Relaxed structures: Cmc21 BaZnF4(010) on P4mm PbTiO3(100)

2 cells of BaZnF4(010) on 3 of PbTiO3(100), with [100] along [001]; the film is strained by +1.4% and −1.9% in the plane and +0.5% along its normal. The learned potential PET-MAD placed the film on the substrate, for up to three pairs of terminations. DFT then relaxed up to 6 Å on each side of the interface, with the rest of the substrate held and the rest of the film rigid, and the same atoms of each slab alone.

The interface (12 Ba, 48 F, 45 O, 15 Pb, 15 Ti and 12 Zn atoms), relaxed in r2SCAN+rVV10:
147
Lattice="0 4.1329 0 -11.686 0 0 0 0 53.76" pbc="T T F"
O -9.741 2.581 7.12
O -5.845 2.581 7.12
O -1.95 2.581 7.12
Pb -11.676 3.959 7.131
Pb -7.781 3.959 7.131
Pb -3.886 3.959 7.131
O -9.745 0.439 8.98
O -5.849 0.439 8.98
O -1.954 0.439 8.98
Ti -9.734 2.214 8.967
Ti -5.839 2.214 8.967
Ti -1.944 2.214 8.967
O -7.793 2.579 8.999
O -3.898 2.579 8.999
O -0.002 2.579 8.999
O -9.742 2.558 10.972
O -5.847 2.558 10.972
O -1.951 2.558 10.972
Pb -11.678 4.118 10.995
Pb -7.783 4.118 10.995
Pb -3.887 4.118 10.995
O -9.738 0.443 12.905
O -5.843 0.443 12.905
O -1.948 0.443 12.905
Ti -9.738 2.231 12.905
Ti -5.843 2.231 12.905
Ti -1.948 2.231 12.905
O -7.791 2.542 12.905
O -3.895 2.542 12.905
O 0 2.542 12.905
Pb -7.791 0.016 14.853
Pb -3.895 0.016 14.853
Pb 0 0.016 14.853
O -9.738 2.542 14.853
O -5.843 2.542 14.853
O -1.948 2.542 14.853
O -9.738 0.443 16.801
O -5.843 0.443 16.801
O -1.948 0.443 16.801
Ti -9.738 2.231 16.801
Ti -5.843 2.231 16.801
Ti -1.948 2.231 16.801
O -7.791 2.542 16.801
O -3.895 2.542 16.801
O 0 2.542 16.801
Pb -7.791 0.016 18.748
Pb -3.895 0.016 18.748
Pb 0 0.016 18.748
O -9.738 2.542 18.748
O -5.843 2.542 18.748
O -1.948 2.542 18.748
O -9.729 0.46 20.706
O -5.855 0.456 20.697
O -1.943 0.454 20.674
Ti -9.733 2.228 20.683
Ti -5.848 2.228 20.678
Ti -1.93 2.225 20.667
O -11.67 2.548 20.672
O -3.9 2.543 20.705
O -7.796 2.556 20.696
O -5.904 2.528 22.648
O -1.89 2.542 22.601
Pb -11.65 0.023 22.723
Pb -7.758 0.024 22.745
Pb -3.872 0.051 22.661
O -9.753 2.532 22.686
O -3.877 2.496 24.352
Ti -5.759 2.22 24.515
Ti -1.973 2.24 24.46
O -5.849 0.46 24.648
O -1.938 0.462 24.59
Ti -9.643 2.24 24.56
O -7.784 2.506 24.63
O -0.085 2.546 24.645
O -9.8 0.473 24.657
F -5.194 2.416 26.507
F -10.142 2.455 26.522
F -2.041 2.43 26.623
Ba -0.186 0.334 26.73
F -7.776 2.39 27.48
Ba -6.41 0.328 27.57
Zn -3.549 2.415 27.933
F -3.653 0.35 27.978
Zn -9.491 2.409 28.388
F -9.581 0.346 28.522
F -11.465 2.412 28.796
F -5.267 2.406 29.089
F -2.508 2.413 29.662
F -8.398 2.415 29.988
F -6.53 0.343 30.457
F -0.667 0.344 30.609
Zn -0.627 2.41 30.614
Zn -6.456 2.409 30.694
Ba -3.306 0.344 31.471
Ba -9.184 0.344 31.565
F -10.745 2.415 31.858
F -4.902 2.415 31.858
F -7.654 2.402 32.277
F -1.811 2.402 32.277
F -10.574 0.331 33.718
F -4.731 0.331 33.718
F -7.822 0.349 34.14
F -1.979 0.349 34.14
Ba -6.254 2.406 34.504
Ba -0.411 2.406 34.504
Zn -9.386 0.331 35.324
Zn -3.543 0.331 35.324
F -9.441 2.401 35.502
F -3.598 2.401 35.502
F -11.27 0.334 36.191
F -5.427 0.334 36.191
F -8.347 0.33 37.006
F -2.504 0.33 37.006
F -6.518 2.403 37.696
F -0.675 2.403 37.696
Zn -6.464 0.334 37.875
Zn -0.621 0.334 37.875
Ba -9.176 2.408 38.692
Ba -3.333 2.408 38.692
F -10.745 0.348 39.06
F -4.902 0.348 39.06
F -7.654 0.336 39.478
F -1.811 0.336 39.478
F -10.574 2.397 40.92
F -4.731 2.397 40.92
F -7.822 2.416 41.341
F -1.979 2.416 41.341
Ba -6.254 0.34 41.706
Ba -0.411 0.34 41.706
Zn -9.388 2.406 42.512
Zn -3.545 2.406 42.512
F -9.443 0.341 42.73
F -3.6 0.341 42.73
F -11.221 2.407 43.437
F -5.378 2.407 43.437
F -8.217 2.403 44.099
F -2.374 2.403 44.099
F -6.445 0.341 44.929
F -0.602 0.341 44.929
Zn -6.382 2.407 45.195
Zn -0.539 2.407 45.195
Ba -9.104 0.34 45.687
Ba -3.26 0.34 45.687
F -10.574 2.406 46.21
F -4.731 2.406 46.21
F -7.709 2.408 46.629
F -1.866 2.408 46.629

The strained slab of Cmc21 BaZnF4(010) alone (12 Ba, 48 F and 12 Zn atoms), relaxed in r2SCAN+rVV10:
72
Lattice="0 4.1329 0 -11.686 0 0 0 0 33.6" pbc="T T F"
F -10.61 2.407 6.77
F -4.768 2.409 6.771
F -7.626 2.406 7.181
F -1.783 2.407 7.179
Ba -6.16 0.341 7.719
Ba -0.318 0.341 7.719
Zn -9.276 2.407 8.193
Zn -3.434 2.407 8.192
F -9.334 0.34 8.469
F -3.489 0.341 8.466
F -11.099 2.404 9.306
F -5.254 2.404 9.307
F -8.258 2.407 9.947
F -2.413 2.406 9.944
F -6.485 0.34 10.663
F -0.645 0.341 10.663
Zn -6.434 2.406 10.894
Zn -0.591 2.407 10.893
Ba -9.156 0.34 11.651
Ba -3.313 0.34 11.652
F -10.709 2.411 12.059
F -4.866 2.411 12.059
F -7.619 2.398 12.477
F -1.776 2.398 12.477
F -10.539 0.327 13.919
F -4.696 0.327 13.919
F -7.787 0.346 14.341
F -1.944 0.346 14.341
Ba -6.218 2.402 14.705
Ba -0.375 2.402 14.705
Zn -9.35 0.328 15.524
Zn -3.507 0.328 15.524
F -9.406 2.397 15.703
F -3.563 2.397 15.703
F -11.234 0.33 16.392
F -5.391 0.33 16.392
F -8.312 0.326 17.206
F -2.469 0.326 17.206
F -6.483 2.399 17.896
F -0.64 2.399 17.896
Zn -6.428 0.33 18.075
Zn -0.585 0.33 18.075
Ba -9.14 2.404 18.893
Ba -3.297 2.404 18.893
F -10.709 0.345 19.261
F -4.866 0.345 19.261
F -7.619 0.332 19.679
F -1.776 0.332 19.679
F -10.539 2.393 21.121
F -4.696 2.393 21.121
F -7.787 2.412 21.542
F -1.944 2.412 21.542
Ba -6.218 0.336 21.906
Ba -0.375 0.336 21.906
Zn -9.353 2.403 22.713
Zn -3.51 2.403 22.713
F -9.407 0.337 22.93
F -3.564 0.337 22.93
F -11.186 2.404 23.638
F -5.343 2.404 23.638
F -8.181 2.399 24.3
F -2.338 2.399 24.3
F -6.41 0.337 25.129
F -0.567 0.337 25.129
Zn -6.347 2.403 25.396
Zn -0.504 2.403 25.396
Ba -9.068 0.336 25.887
Ba -3.225 0.336 25.887
F -10.539 2.402 26.41
F -4.696 2.402 26.41
F -7.673 2.404 26.83
F -1.83 2.404 26.83

The interface (12 Ba, 48 F, 45 O, 15 Pb, 15 Ti and 12 Zn atoms), relaxed in r2SCAN+rVV10:
147
Lattice="0 4.1329 0 -11.686 0 0 0 0 53.76" pbc="T T F"
O -11.683 2.51 6.881
O -7.788 2.51 6.881
O -3.892 2.51 6.881
O -9.738 0.468 6.992
O -5.842 0.468 6.992
O -1.947 0.468 6.992
Ti -9.741 2.236 7.07
Ti -5.845 2.236 7.07
Ti -1.95 2.236 7.07
Pb -7.791 0.076 8.735
Pb -3.896 0.076 8.735
Pb 0 0.076 8.735
O -9.738 2.512 8.88
O -5.843 2.512 8.88
O -1.948 2.512 8.88
O -9.74 0.462 10.845
O -5.844 0.462 10.845
O -1.949 0.462 10.845
O -7.79 2.549 10.843
O -3.894 2.549 10.843
O 0.001 2.549 10.843
Ti -9.745 2.227 10.865
Ti -5.849 2.227 10.865
Ti -1.954 2.227 10.865
Pb -7.791 0.016 12.779
Pb -3.895 0.016 12.779
Pb 0 0.016 12.779
O -9.738 2.542 12.779
O -5.843 2.542 12.779
O -1.948 2.542 12.779
O -9.738 0.443 14.726
O -5.843 0.443 14.726
O -1.948 0.443 14.726
Ti -9.738 2.231 14.726
Ti -5.843 2.231 14.726
Ti -1.948 2.231 14.726
O -7.791 2.542 14.726
O -3.895 2.542 14.726
O 0 2.542 14.726
Pb -7.791 0.016 16.674
Pb -3.895 0.016 16.674
Pb 0 0.016 16.674
O -9.738 2.542 16.674
O -5.843 2.542 16.674
O -1.948 2.542 16.674
O -9.738 0.443 18.622
O -5.843 0.443 18.622
O -1.948 0.443 18.622
Ti -9.738 2.231 18.622
Ti -5.843 2.231 18.622
Ti -1.948 2.231 18.622
O -7.791 2.542 18.622
O -3.895 2.542 18.622
O 0 2.542 18.622
O -1.937 2.566 20.538
Pb -11.675 4.129 20.508
Pb -3.941 4.119 20.521
O -9.72 2.542 20.571
O -5.866 2.551 20.568
Pb -7.779 4.111 20.555
O -1.906 0.433 22.51
Ti -1.961 2.23 22.509
O -3.896 2.534 22.474
O -11.681 2.564 22.492
O -9.736 0.423 22.586
O -5.851 0.435 22.567
Ti -9.746 2.212 22.58
Ti -5.86 2.22 22.627
O -7.796 2.549 22.586
Pb -3.864 4.109 24.277
Pb -0.096 4.076 24.276
O -1.936 2.59 24.362
O -9.808 2.539 24.46
O -5.755 2.545 24.495
Pb -7.902 3.996 24.465
F -3.625 0.042 26.813
F -9.395 0.111 26.754
F -6.588 0.072 27.179
F -0.684 0.076 27.222
Ba -10.838 2.151 27.509
Ba -5.117 2.136 27.572
Zn -8.187 0.087 28.317
Zn -2.332 0.063 28.295
F -2.43 2.131 28.481
F -8.226 2.153 28.475
F -10.042 0.075 29.25
F -4.209 0.067 29.268
F -7.167 0.078 30.01
F -1.321 0.064 30.009
F -11.191 2.137 30.72
F -5.376 2.137 30.724
Zn -11.143 0.07 30.899
Zn -5.296 0.07 30.907
Ba -8.014 2.137 31.717
Ba -2.171 2.135 31.698
F -9.577 0.074 32.084
F -3.734 0.074 32.084
F -6.487 0.061 32.503
F -0.644 0.061 32.503
F -9.407 2.123 33.944
F -3.564 2.123 33.944
F -6.655 2.141 34.366
F -0.812 2.141 34.366
Ba -10.929 0.065 34.73
Ba -5.086 0.065 34.73
Zn -8.218 2.123 35.55
Zn -2.375 2.123 35.55
F -8.274 0.06 35.728
F -2.431 0.06 35.728
F -10.102 2.126 36.417
F -4.259 2.126 36.417
F -7.18 2.121 37.232
F -1.337 2.121 37.232
F -11.194 0.062 37.922
F -5.351 0.062 37.922
Zn -11.139 2.126 38.101
Zn -5.296 2.126 38.101
Ba -8.008 0.067 38.918
Ba -2.165 0.067 38.918
F -9.577 2.14 39.286
F -3.734 2.14 39.286
F -6.487 2.128 39.704
F -0.644 2.128 39.704
F -9.407 0.056 41.146
F -3.564 0.056 41.146
F -6.655 0.075 41.567
F -0.812 0.075 41.567
Ba -10.929 2.132 41.932
Ba -5.086 2.132 41.932
Zn -8.221 0.065 42.738
Zn -2.378 0.065 42.738
F -8.276 2.132 42.956
F -2.433 2.132 42.956
F -10.054 0.066 43.663
F -4.211 0.066 43.663
F -7.049 0.062 44.325
F -1.206 0.062 44.325
F -11.121 2.133 45.155
F -5.278 2.133 45.155
Zn -11.058 0.066 45.422
Zn -5.215 0.066 45.422
Ba -7.936 2.132 45.913
Ba -2.093 2.132 45.913
F -9.407 0.065 46.436
F -3.564 0.065 46.436
F -6.542 0.067 46.855
F -0.699 0.067 46.855
